Relaxed structures from a DFT study of these cases:
- the reaction AlCl3(CO)* + CO(g) → AlCl3(CO)2* at a top Al atom (originally bonded to 3 O) on bare amorphous Al2O3
- the reaction AlCl3(CO)2* + 3 H* (on O) → Al vacancy holding 3 H + AlCl3(CO)2(g) at a top Al atom (originally bonded to 3 O) on bare amorphous Al2O3
- the reaction Al* + 3 HCl(g) + 2 CO(g) → Al vacancy holding 3 H + AlCl3(CO)2(g) at a top Al atom (originally bonded to 3 O) on bare amorphous Al2O3
- a top Al atom (originally bonded to 3 O) carrying 3 Cl and 1 CO (the surface has 3 H on its O atoms) on bare amorphous Al2O3
- a top Al atom (originally bonded to 3 O) carrying 3 Cl and 2 CO (the surface has 3 H on its O atoms) on bare amorphous Al2O3

They can include metastable forms and reference structures, such as a clean host or a free molecule. Learned potentials proposed many of the starting structures, and made any amorphous part.

A slab (Al36C2Cl3H9O59), relaxed in r2SCAN+rVV10 with the first 52 atoms held:
109
Lattice="10.3634 0 0 -0.0736 10.699 0 0 0 30" pbc="T T F"
H 0.559 4.656 6
H 9.607 0.713 6.199
H 5.632 10.403 6.731
O 0.467 5.129 6.829
O 9.748 10.666 6.761
H 9.216 6.821 7.071
O 5.081 10.394 7.52
H 5.85 3.325 7.611
H 1.074 0.032 7.696
O 8.667 6.339 7.703
O 9.895 2.857 7.856
O 7.309 9.059 7.923
O 7.394 1.112 8.008
O 5.21 2.731 8.013
O 2.407 3.369 8.13
Al 9.449 4.684 8.081
Al 1.776 5.05 8.104
O 2.843 6.349 8.106
Al 8.641 10.293 8.097
O 1.708 0.529 8.281
Al 1.059 2.227 8.485
Al 5.694 1.061 8.626
O 7.882 4.029 8.639
O 9.609 8.793 8.656
Al 8.473 2.212 8.85
Al 5.698 9.097 8.78
Al 8.071 7.672 8.858
O 3.776 9.044 9.201
Al 3.864 3.176 9.336
O 0.419 4.942 9.326
O 9.387 0.712 9.424
Al 3.141 7.388 9.432
O 4.031 1.361 9.509
O 6.329 7.542 9.528
Al 2.936 10.63 9.5
O 5.972 10.427 9.972
Al 6.879 4.149 10.114
O 0.801 2.328 10.245
O 5.134 4.168 10.174
Al 10.305 8.272 10.16
O 1.593 7.613 10.329
O 9.011 7.104 10.36
O 7.605 2.534 10.503
O 2.728 4.054 10.619
Al 0.226 0.58 10.739
O 4.096 6.629 10.674
Al 0.954 4.024 10.781
O 1.936 10.629 10.955
O 7.274 5.504 11.122
Al 5.875 6.843 11.183
O 9.971 9.604 11.252
Al 4.009 4.947 11.604
Al 5.823 10.197 11.732
O 10.045 4.579 11.822
Al 8.91 6.045 11.77
Al 8.17 1.883 12.012
Al 1.8 7.163 12.051
O 9.824 1.308 12.191
O 6.196 8.437 12.165
O 0.047 7.322 12.512
O 7.121 0.553 12.557
O 5.249 5.869 12.578
O 2.422 5.642 12.683
Al 2.427 10.302 12.673
O 4.313 10.549 12.69
O 2.662 8.444 12.894
Al 9.935 8.998 12.915
O 4.563 3.432 13.027
O 2.14 1.361 13.32
O 8.157 3.093 13.309
Al 9.643 4.225 13.509
O 8.479 5.686 13.506
O 0.787 10.066 13.59
Al 0.354 1.114 13.756
Al 3.292 2.533 13.839
Al 6.819 8.386 13.846
O 8.401 9.134 13.757
Al 7.684 0.124 14.294
Al 5.214 5.847 14.273
H 0.023 6.21 14.296
O 0.055 2.822 14.399
Al 5.824 2.869 14.351
O 0.368 5.316 14.437
Al 2.138 5.564 14.524
Al 4.607 10.64 14.519
Al 2.915 8.109 14.637
O 6.174 9.835 14.678
O 9.251 0.744 14.838
O 4.502 1.678 14.825
O 2.43 3.777 14.788
O 6.506 6.964 14.776
H 1.504 3.419 14.928
O 3.71 6.458 14.881
Al 8.669 2.432 14.987
O 6.141 4.508 14.992
O 7.024 1.745 15.066
Al 7.672 5.578 15.064
O 3.444 9.609 15.23
O 1.481 7.32 15.268
O 8.592 4.099 15.811
H 9.396 4.365 16.288
Cl 8.876 7.036 16.479
C 0.788 9.629 16.696
O 0.892 0.041 16.866
Al 0.869 7.298 16.937
Cl 1.336 5.176 17.373
C 3.024 7.721 17.708
O 3.977 7.785 18.3
Cl 0.425 8.016 18.959

A slab (Al36C2Cl3H9O59), relaxed in r2SCAN+rVV10 with the first 52 atoms held:
109
Lattice="10.3634 0 0 -0.0736 10.699 0 0 0 30" pbc="T T F"
H 0.559 4.656 6
H 9.607 0.713 6.199
H 5.632 10.403 6.731
O 0.467 5.129 6.829
O 9.748 10.666 6.761
H 9.216 6.821 7.071
O 5.081 10.394 7.52
H 5.85 3.325 7.611
H 1.074 0.032 7.696
O 8.667 6.339 7.703
O 9.895 2.857 7.856
O 7.309 9.059 7.923
O 7.394 1.112 8.008
O 5.21 2.731 8.013
O 2.407 3.369 8.13
Al 9.449 4.684 8.081
Al 1.776 5.05 8.104
O 2.843 6.349 8.106
Al 8.641 10.293 8.097
O 1.708 0.529 8.281
Al 1.059 2.227 8.485
Al 5.694 1.061 8.626
O 7.882 4.029 8.639
O 9.609 8.793 8.656
Al 8.473 2.212 8.85
Al 5.698 9.097 8.78
Al 8.071 7.672 8.858
O 3.776 9.044 9.201
Al 3.864 3.176 9.336
O 0.419 4.942 9.326
O 9.387 0.712 9.424
Al 3.141 7.388 9.432
O 4.031 1.361 9.509
O 6.329 7.542 9.528
Al 2.936 10.63 9.5
O 5.972 10.427 9.972
Al 6.879 4.149 10.114
O 0.801 2.328 10.245
O 5.134 4.168 10.174
Al 10.305 8.272 10.16
O 1.593 7.613 10.329
O 9.011 7.104 10.36
O 7.605 2.534 10.503
O 2.728 4.054 10.619
Al 0.226 0.58 10.739
O 4.096 6.629 10.674
Al 0.954 4.024 10.781
O 1.936 10.629 10.955
O 7.274 5.504 11.122
Al 5.875 6.843 11.183
O 9.971 9.604 11.252
Al 4.009 4.947 11.604
Al 5.825 10.198 11.732
O 10.047 4.585 11.825
Al 8.909 6.047 11.77
Al 8.175 1.881 12.012
Al 1.803 7.17 12.051
O 9.829 1.312 12.193
O 6.195 8.436 12.163
O 0.05 7.323 12.519
O 7.127 0.55 12.557
O 5.248 5.867 12.577
O 2.418 5.643 12.678
Al 2.429 10.309 12.675
O 4.315 10.553 12.691
O 2.66 8.445 12.905
Al 9.939 9.003 12.918
O 4.548 3.44 13.037
O 2.141 1.372 13.325
O 8.158 3.097 13.306
Al 9.644 4.224 13.508
O 8.479 5.688 13.511
O 0.795 10.07 13.572
Al 0.359 1.109 13.765
Al 6.817 8.385 13.845
O 8.404 9.124 13.759
Al 3.282 2.543 13.862
Al 7.694 0.117 14.295
Al 5.817 2.865 14.35
Al 5.197 5.85 14.271
H 0.02 6.214 14.261
O 0.059 2.829 14.401
O 0.363 5.325 14.442
Al 2.136 5.572 14.506
Al 4.614 10.641 14.521
Al 2.896 8.128 14.656
O 6.182 9.836 14.677
O 9.254 0.75 14.83
O 4.499 1.681 14.832
O 2.419 3.792 14.82
O 6.498 6.958 14.767
H 1.487 3.43 14.934
O 3.698 6.463 14.884
Al 8.668 2.429 14.98
O 6.122 4.505 14.994
O 7.022 1.746 15.061
Al 7.648 5.557 15.054
O 3.474 9.604 15.241
O 1.482 7.306 15.298
O 8.58 4.091 15.808
H 9.385 4.362 16.285
Cl 8.762 6.999 16.55
Al 0.744 7.364 16.903
Cl 0.456 9.527 17.175
Cl 1.133 5.206 17.458
C 2.737 7.767 17.872
O 3.723 8.02 18.345
C -0.003 7.427 19.034
O 9.907 7.525 20.059

A slab (Al36C2Cl3H9O59), relaxed in r2SCAN+rVV10 with the first 52 atoms held:
109
Lattice="10.3634 0 0 -0.0736 10.699 0 0 0 30" pbc="T T F"
H 0.559 4.656 6
H 9.607 0.713 6.199
H 5.632 10.403 6.731
O 0.467 5.129 6.829
O 9.748 10.666 6.761
H 9.216 6.821 7.071
O 5.081 10.394 7.52
H 5.85 3.325 7.611
H 1.074 0.032 7.696
O 8.667 6.339 7.703
O 9.895 2.857 7.856
O 7.309 9.059 7.923
O 7.394 1.112 8.008
O 5.21 2.731 8.013
O 2.407 3.369 8.13
Al 9.449 4.684 8.081
Al 1.776 5.05 8.104
O 2.843 6.349 8.106
Al 8.641 10.293 8.097
O 1.708 0.529 8.281
Al 1.059 2.227 8.485
Al 5.694 1.061 8.626
O 7.882 4.029 8.639
O 9.609 8.793 8.656
Al 8.473 2.212 8.85
Al 5.698 9.097 8.78
Al 8.071 7.672 8.858
O 3.776 9.044 9.201
Al 3.864 3.176 9.336
O 0.419 4.942 9.326
O 9.387 0.712 9.424
Al 3.141 7.388 9.432
O 4.031 1.361 9.509
O 6.329 7.542 9.528
Al 2.936 10.63 9.5
O 5.972 10.427 9.972
Al 6.879 4.149 10.114
O 0.801 2.328 10.245
O 5.134 4.168 10.174
Al 10.305 8.272 10.16
O 1.593 7.613 10.329
O 9.011 7.104 10.36
O 7.605 2.534 10.503
O 2.728 4.054 10.619
Al 0.226 0.58 10.739
O 4.096 6.629 10.674
Al 0.954 4.024 10.781
O 1.936 10.629 10.955
O 7.274 5.504 11.122
Al 5.875 6.843 11.183
O 9.971 9.604 11.252
Al 4.009 4.947 11.604
Al 5.871 10.115 11.677
Al 8.945 6.046 11.78
Al 8.132 1.811 11.978
O 10.152 4.681 11.983
Al 1.847 7.148 12.055
O 6.27 8.396 12.147
O 9.801 1.328 12.22
O 7.251 0.362 12.457
O 0.121 7.336 12.475
O 2.501 5.608 12.622
O 5.229 5.932 12.636
O 4.383 10.504 12.575
O 4.545 3.451 12.676
Al 2.484 10.339 12.682
Al 10.088 8.992 12.903
O 2.573 8.476 12.968
O 2.303 1.421 13.244
O 7.555 2.798 13.384
O 8.535 5.905 13.547
O 0.782 10.218 13.581
Al 0.533 1.304 13.733
Al 3.46 2.58 13.785
Al 5.884 3.212 13.811
Al 6.908 8.343 13.803
O 8.546 9.02 13.756
Al 9.989 4.798 13.912
O 0.043 3.02 14.076
Al 7.856 10.619 14.087
Al 4.861 0.014 14.345
Al 5.121 6.047 14.344
Al 2.404 5.325 14.4
O 4.983 1.776 14.497
O 6.332 9.884 14.605
Al 8.79 2.713 14.727
O 0.787 5.746 14.781
O 6.475 7.061 14.839
Al 2.805 8.31 14.76
O 8.956 1.01 14.9
O 2.951 3.795 14.854
O 6.049 4.609 14.878
O 3.559 6.652 14.893
O 3.492 9.853 15.048
Al 7.605 5.586 15.067
H 0.914 7.006 15.269
O 8.724 4.264 15.418
O 1.27 7.979 15.618
C 1.206 1.374 15.898
O 8.065 6.35 16.708
H 8.035 7.315 16.869
O 1.47 1.618 16.959
Cl 9.092 9.231 17.104
H 8.881 6.034 17.162
Al 0.676 8.283 17.269
C 4.951 8.311 17.36
O 5.642 8.983 17.942
Cl 0.38 6.345 18.161
Cl 2.039 9.468 18.346

A slab (Al36C2Cl3H9O59), relaxed in r2SCAN+rVV10 with the first 52 atoms held:
109
Lattice="10.3634 0 0 -0.0736 10.699 0 0 0 30" pbc="T T F"
H 0.559 4.656 6
H 9.607 0.713 6.199
H 5.632 10.403 6.731
O 0.467 5.129 6.829
O 9.748 10.666 6.761
H 9.216 6.821 7.071
O 5.081 10.394 7.52
H 5.85 3.325 7.611
H 1.074 0.032 7.696
O 8.667 6.339 7.703
O 9.895 2.857 7.856
O 7.309 9.059 7.923
O 7.394 1.112 8.008
O 5.21 2.731 8.013
O 2.407 3.369 8.13
Al 9.449 4.684 8.081
Al 1.776 5.05 8.104
O 2.843 6.349 8.106
Al 8.641 10.293 8.097
O 1.708 0.529 8.281
Al 1.059 2.227 8.485
Al 5.694 1.061 8.626
O 7.882 4.029 8.639
O 9.609 8.793 8.656
Al 8.473 2.212 8.85
Al 5.698 9.097 8.78
Al 8.071 7.672 8.858
O 3.776 9.044 9.201
Al 3.864 3.176 9.336
O 0.419 4.942 9.326
O 9.387 0.712 9.424
Al 3.141 7.388 9.432
O 4.031 1.361 9.509
O 6.329 7.542 9.528
Al 2.936 10.63 9.5
O 5.972 10.427 9.972
Al 6.879 4.149 10.114
O 0.801 2.328 10.245
O 5.134 4.168 10.174
Al 10.305 8.272 10.16
O 1.593 7.613 10.329
O 9.011 7.104 10.36
O 7.605 2.534 10.503
O 2.728 4.054 10.619
Al 0.226 0.58 10.739
O 4.096 6.629 10.674
Al 0.954 4.024 10.781
O 1.936 10.629 10.955
O 7.274 5.504 11.122
Al 5.875 6.843 11.183
O 9.971 9.604 11.252
Al 4.009 4.947 11.604
Al 5.929 10.155 11.715
Al 8.908 5.996 11.754
O 10.046 4.544 11.897
Al 8.167 1.841 12.005
Al 1.868 7.26 12.076
O 9.826 1.256 12.2
O 6.263 8.413 12.162
O 0.102 7.357 12.549
O 7.188 0.479 12.589
O 5.236 5.964 12.604
Al 2.629 10.407 12.562
O 4.425 10.58 12.585
O 2.533 5.769 12.724
O 4.503 3.572 12.877
O 2.598 8.614 12.906
Al 9.872 8.994 12.9
O 2.184 1.333 13.279
O 7.896 3.003 13.298
O 8.46 5.764 13.48
Al 3.358 2.586 13.746
Al 9.595 4.303 13.7
O 0.748 9.977 13.745
Al 0.383 1.11 13.752
O 8.394 9.081 13.825
Al 6.8 8.319 13.882
H 0.133 6.3 14.05
Al 6.134 2.819 14.21
O 0.06 2.801 14.267
Al 5.288 5.71 14.262
Al 4.738 -0.001 14.433
Al 7.728 0.077 14.378
O 0.428 5.441 14.407
Al 2.185 5.564 14.479
O 4.684 1.756 14.587
Al 1.997 8.952 14.635
H 1.431 3.361 14.742
O 2.368 3.73 14.695
O 6.154 9.791 14.685
O 9.323 0.73 14.845
O 6.501 6.898 14.847
O 6.204 4.418 14.976
Al 8.721 2.418 15.051
Al 7.72 5.499 15.079
O 3.262 9.996 15.071
O 7.11 1.64 15.207
O 1.718 7.33 15.249
O 3.829 5.816 15.251
O 8.732 4.12 15.485
H 3.896 5.321 16.077
Cl 8.957 6.988 16.577
Al 0.9 7.265 16.839
Cl 0.693 9.51 16.861
Cl 1.5 5.218 17.437
C 3.008 7.812 17.683
O 4.085 8.04 17.904
C 0.278 7.421 18.95
O 10.257 7.455 20.005

A slab (Al36C2Cl3H9O59), relaxed in r2SCAN+rVV10 with the first 52 atoms held:
109
Lattice="10.3634 0 0 -0.0736 10.699 0 0 0 30" pbc="T T F"
H 0.559 4.656 6
H 9.607 0.713 6.199
H 5.632 10.403 6.731
O 0.467 5.129 6.829
O 9.748 10.666 6.761
H 9.216 6.821 7.071
O 5.081 10.394 7.52
H 5.85 3.325 7.611
H 1.074 0.032 7.696
O 8.667 6.339 7.703
O 9.895 2.857 7.856
O 7.309 9.059 7.923
O 7.394 1.112 8.008
O 5.21 2.731 8.013
O 2.407 3.369 8.13
Al 9.449 4.684 8.081
Al 1.776 5.05 8.104
O 2.843 6.349 8.106
Al 8.641 10.293 8.097
O 1.708 0.529 8.281
Al 1.059 2.227 8.485
Al 5.694 1.061 8.626
O 7.882 4.029 8.639
O 9.609 8.793 8.656
Al 8.473 2.212 8.85
Al 5.698 9.097 8.78
Al 8.071 7.672 8.858
O 3.776 9.044 9.201
Al 3.864 3.176 9.336
O 0.419 4.942 9.326
O 9.387 0.712 9.424
Al 3.141 7.388 9.432
O 4.031 1.361 9.509
O 6.329 7.542 9.528
Al 2.936 10.63 9.5
O 5.972 10.427 9.972
Al 6.879 4.149 10.114
O 0.801 2.328 10.245
O 5.134 4.168 10.174
Al 10.305 8.272 10.16
O 1.593 7.613 10.329
O 9.011 7.104 10.36
O 7.605 2.534 10.503
O 2.728 4.054 10.619
Al 0.226 0.58 10.739
O 4.096 6.629 10.674
Al 0.954 4.024 10.781
O 1.936 10.629 10.955
O 7.274 5.504 11.122
Al 5.875 6.843 11.183
O 9.971 9.604 11.252
Al 4.009 4.947 11.604
Al 5.924 10.151 11.715
Al 8.939 6.019 11.79
O 10.084 4.547 11.955
Al 1.757 7.188 12.038
Al 8.134 1.888 12.052
O 9.822 1.352 12.187
O 6.281 8.404 12.167
O 2.314 5.629 12.476
O 0.026 7.315 12.491
O 7.218 0.449 12.619
O 5.285 5.845 12.555
O 4.385 10.483 12.6
Al 2.495 10.254 12.663
O 2.677 8.399 12.899
Al 9.964 8.987 12.905
O 3.897 3.977 13.278
O 2.273 1.327 13.405
O 7.737 2.986 13.355
O 0.844 10.067 13.498
O 8.596 5.7 13.609
Al 0.44 1.122 13.684
Al 9.872 4.438 13.768
Al 6.868 8.34 13.857
O 8.488 9.043 13.859
Al 3.4 2.481 14.016
Al 2.523 5.046 14.134
Al 5.153 5.739 14.244
O 0.076 2.845 14.337
Al 7.866 0.058 14.388
Al 4.75 10.587 14.383
O 4.904 1.705 14.506
Al 6.409 2.737 14.514
O 0.801 5.365 14.657
O 6.461 6.889 14.718
Al 2.868 8.094 14.668
O 6.288 9.807 14.707
O 9.479 0.656 14.833
O 3.576 6.372 14.806
H 0.71 6.342 14.866
O 6.112 4.429 15.037
Al 7.614 5.502 15.057
O 3.54 9.621 15.095
O 2.539 3.507 15.229
Al 9.026 2.305 15.389
H 1.627 3.234 15.429
O 1.311 7.754 15.416
O 7.355 1.609 15.48
H 0.77 8.531 15.577
O 8.715 4.14 15.735
Cl 8.242 6.557 17.036
C 0.741 5.188 17.399
Cl 9.903 2.275 17.526
Al 9.083 4.455 17.49
O 1.782 5.543 17.618
C 7.09 3.679 18.035
O 6.121 3.302 18.455
Cl 9.292 4.772 19.634

A slab (Al36C2Cl3H9O59), relaxed in r2SCAN+rVV10 with the first 52 atoms held:
109
Lattice="10.3634 0 0 -0.0736 10.699 0 0 0 30" pbc="T T F"
H 0.559 4.656 6
H 9.607 0.713 6.199
H 5.632 10.403 6.731
O 0.467 5.129 6.829
O 9.748 10.666 6.761
H 9.216 6.821 7.071
O 5.081 10.394 7.52
H 5.85 3.325 7.611
H 1.074 0.032 7.696
O 8.667 6.339 7.703
O 9.895 2.857 7.856
O 7.309 9.059 7.923
O 7.394 1.112 8.008
O 5.21 2.731 8.013
O 2.407 3.369 8.13
Al 9.449 4.684 8.081
Al 1.776 5.05 8.104
O 2.843 6.349 8.106
Al 8.641 10.293 8.097
O 1.708 0.529 8.281
Al 1.059 2.227 8.485
Al 5.694 1.061 8.626
O 7.882 4.029 8.639
O 9.609 8.793 8.656
Al 8.473 2.212 8.85
Al 5.698 9.097 8.78
Al 8.071 7.672 8.858
O 3.776 9.044 9.201
Al 3.864 3.176 9.336
O 0.419 4.942 9.326
O 9.387 0.712 9.424
Al 3.141 7.388 9.432
O 4.031 1.361 9.509
O 6.329 7.542 9.528
Al 2.936 10.63 9.5
O 5.972 10.427 9.972
Al 6.879 4.149 10.114
O 0.801 2.328 10.245
O 5.134 4.168 10.174
Al 10.305 8.272 10.16
O 1.593 7.613 10.329
O 9.011 7.104 10.36
O 7.605 2.534 10.503
O 2.728 4.054 10.619
Al 0.226 0.58 10.739
O 4.096 6.629 10.674
Al 0.954 4.024 10.781
O 1.936 10.629 10.955
O 7.274 5.504 11.122
Al 5.875 6.843 11.183
O 9.971 9.604 11.252
Al 4.009 4.947 11.604
Al 5.886 10.152 11.702
Al 8.933 6.05 11.785
Al 8.109 1.836 12.036
O 10.156 4.667 11.952
O 9.802 1.396 12.139
Al 1.81 7.181 12.054
O 6.281 8.407 12.146
O 0.065 7.339 12.516
O 7.202 0.409 12.582
O 2.438 5.626 12.634
O 5.209 5.937 12.63
O 4.36 10.53 12.569
O 4.518 3.46 12.721
Al 2.466 10.353 12.679
O 2.619 8.471 12.917
Al 9.999 9.03 12.925
O 2.22 1.45 13.309
O 7.615 2.856 13.431
O 0.813 10.182 13.522
O 8.567 5.708 13.591
Al 0.411 1.272 13.661
Al 3.405 2.597 13.835
Al 5.899 3.157 13.833
Al 9.997 4.636 13.759
Al 6.881 8.395 13.823
O 8.5 9.079 13.87
O 10.315 3 14.236
Al 4.8 0.01 14.343
Al 5.113 6.046 14.333
Al 7.816 0.047 14.371
Al 2.415 5.359 14.394
O 4.895 1.775 14.528
O 6.219 9.824 14.649
O 9.35 0.833 14.679
Al 2.761 8.333 14.704
O 0.711 5.62 14.807
O 6.511 7.021 14.789
O 2.892 3.833 14.889
O 6.005 4.596 14.876
O 3.545 6.674 14.906
H 0.588 6.598 15.044
O 3.426 9.865 15.049
Al 8.731 2.481 15.05
Al 7.565 5.536 15.056
O 1.218 7.975 15.476
O 7.336 1.415 15.637
O 8.519 4.142 15.727
H 0.68 8.736 15.708
H 6.51 1.623 16.079
Cl 8.377 6.58 17.047
C 0.574 4.923 17.436
Al 8.798 4.295 17.488
Cl 9.797 2.306 17.62
O 1.663 5.13 17.621
Cl 6.833 3.848 18.342
C 9.134 4.747 19.604
O 9.12 4.89 20.718
